Relaxed point defects in CsAlTeO4 (Pnma)

Each is one defect in a periodic cell, named by the atoms that it adds and removes. Nearby atoms may have rearranged, and its site needn't be the most stable one. Unless it was free, the lattice is the bulk crystal's, which may come from another functional.

One O vacancy (Al16Cs16O63Te16), relaxed in r2SCAN:
111
Lattice="0 -11.3683 0 10.261 5.6842 0 0 11.3683 17.7816" pbc="T T T"
Cs 6.626 1.421 0.47
Cs 1.423 -9.947 0.634
Cs 1.527 -4.263 0.55
Cs 6.631 -4.263 0.571
O 6.174 -7.126 1.233
O 6.174 -1.401 1.233
O 1.083 -7.101 1.271
O 1.083 -1.425 1.271
O 4.191 -5.685 2.547
O 4.191 -2.841 2.547
O 4.169 0.006 2.533
O 9.316 -0.002 2.546
O 4.169 2.836 2.533
O 9.316 2.844 2.546
O 9.343 -2.845 2.563
O 9.343 5.687 2.563
Te 0.272 -7.091 2.903
Te 0.272 -1.435 2.903
Te 5.384 -1.407 2.876
Te 5.384 4.249 2.876
Al 3.753 -4.263 3.561
Al 3.74 1.421 3.559
Al 8.875 1.421 3.554
Al 8.891 7.105 3.575
O 2.034 -4.263 3.788
O 7.171 -4.263 3.785
O 2.022 1.421 3.792
O 7.156 1.421 3.771
O 4.603 -4.263 5.07
O 4.599 1.421 5.062
O 9.725 1.421 5.064
O 9.726 7.105 5.092
Al 1.182 -4.263 5.299
Al 6.321 -4.263 5.297
Al 1.184 1.421 5.312
Al 6.317 1.421 5.29
Te 2.832 -1.424 5.984
Te 7.968 -1.421 5.983
Te 2.832 4.266 5.984
Te 7.968 4.263 5.983
O 1.619 -5.685 6.308
O 1.619 -2.842 6.308
O 6.757 -2.841 6.305
O 1.627 -0.001 6.315
O 6.756 0 6.298
O 1.627 2.843 6.315
O 6.756 2.842 6.298
O 6.757 5.683 6.305
O 3.621 -1.426 7.625
O 8.748 -1.419 7.629
O 3.621 4.268 7.625
O 8.748 4.261 7.629
Cs 4.055 1.421 8.329
Cs 4.064 7.105 8.332
Cs 9.174 1.421 8.363
Cs 9.175 7.105 8.359
Cs 1.084 -1.413 9.498
Cs 6.214 -1.415 9.484
Cs 1.084 4.255 9.498
Cs 6.214 4.257 9.484
O 1.515 1.421 10.211
O 6.611 1.421 10.202
O 1.518 7.105 10.178
O 6.631 7.105 10.181
O 3.54 -0.025 11.42
O 3.54 2.867 11.42
O 8.616 2.841 11.489
O 3.526 5.686 11.475
O 8.604 5.687 11.53
O 3.526 8.525 11.475
O 8.604 8.524 11.53
O 8.616 11.369 11.489
Te 2.381 1.421 11.817
Te 7.406 1.421 11.843
Te 2.322 7.105 11.813
Te 7.388 7.105 11.839
Al 3.976 4.256 12.474
Al 9.051 4.251 12.512
Al 3.976 9.954 12.474
Al 9.051 9.96 12.512
O 0.512 -1.42 12.722
O 0.512 4.262 12.722
O 5.69 4.297 12.718
O 5.69 9.914 12.718
O 3.106 4.245 13.976
O 8.225 4.204 14.039
O 3.106 9.965 13.976
O 8.225 10.006 14.039
Al 1.39 -1.421 14.211
Al 1.39 4.263 14.211
Al 6.5 4.232 14.25
Al 6.5 9.978 14.25
Te 4.763 1.421 14.879
Te 4.896 7.105 14.888
Te 10.032 7.105 14.892
Te 10.02 12.789 14.879
O 0.979 0.002 15.24
O 0.979 2.84 15.24
O 0.967 5.684 15.228
O 6.092 5.684 15.247
O 0.967 8.526 15.228
O 6.092 8.526 15.247
O 5.985 2.874 15.296
O 5.985 11.337 15.296
O 4.073 7.105 16.52
O 9.23 7.105 16.529
O 9.215 12.789 16.514
Cs 3.68 4.231 17.141
Cs 3.68 9.979 17.141
Cs 8.786 9.949 17.207
Cs 8.786 15.63 17.207
